Relaxed point defects in Al8O4CN4 (P3)

Each is one defect in a periodic cell, named by the atoms that it adds and removes. Nearby atoms may have rearranged, and its site needn't be the most stable one. Unless it was free, the lattice is the bulk crystal's, which may come from another functional.

One interstitial He atom (Al8CHeN4O4), relaxed in r2SCAN with the lattice free:
18
Lattice="2.6954 4.6685 0 2.6954 -4.6685 0 0 -9.3371 -7.6182" pbc="T T T"
C 2.782 -10.909 -5.82
N 2.782 -7.797 -5.823
O 2.782 -4.684 -5.493
Al 1.875 -9.355 -5.154
Al 1.887 -6.232 -5.154
Al 1.89 -3.135 -5.154
N 1.906 -6.227 -3.22
N 4.556 -4.671 -3.22
N 1.884 -3.154 -3.22
Al 0.96 -4.687 -2.644
Al 3.691 -3.104 -2.644
Al 1.001 -1.593 -2.644
O 3.896 -2.773 -0.855
O 1.185 -1.936 -0.855
O 3.266 -0.007 -0.855
He 2.782 -4.684 -0.217
Al 2.782 -1.572 -0.085
Al 2.782 1.541 -0.077
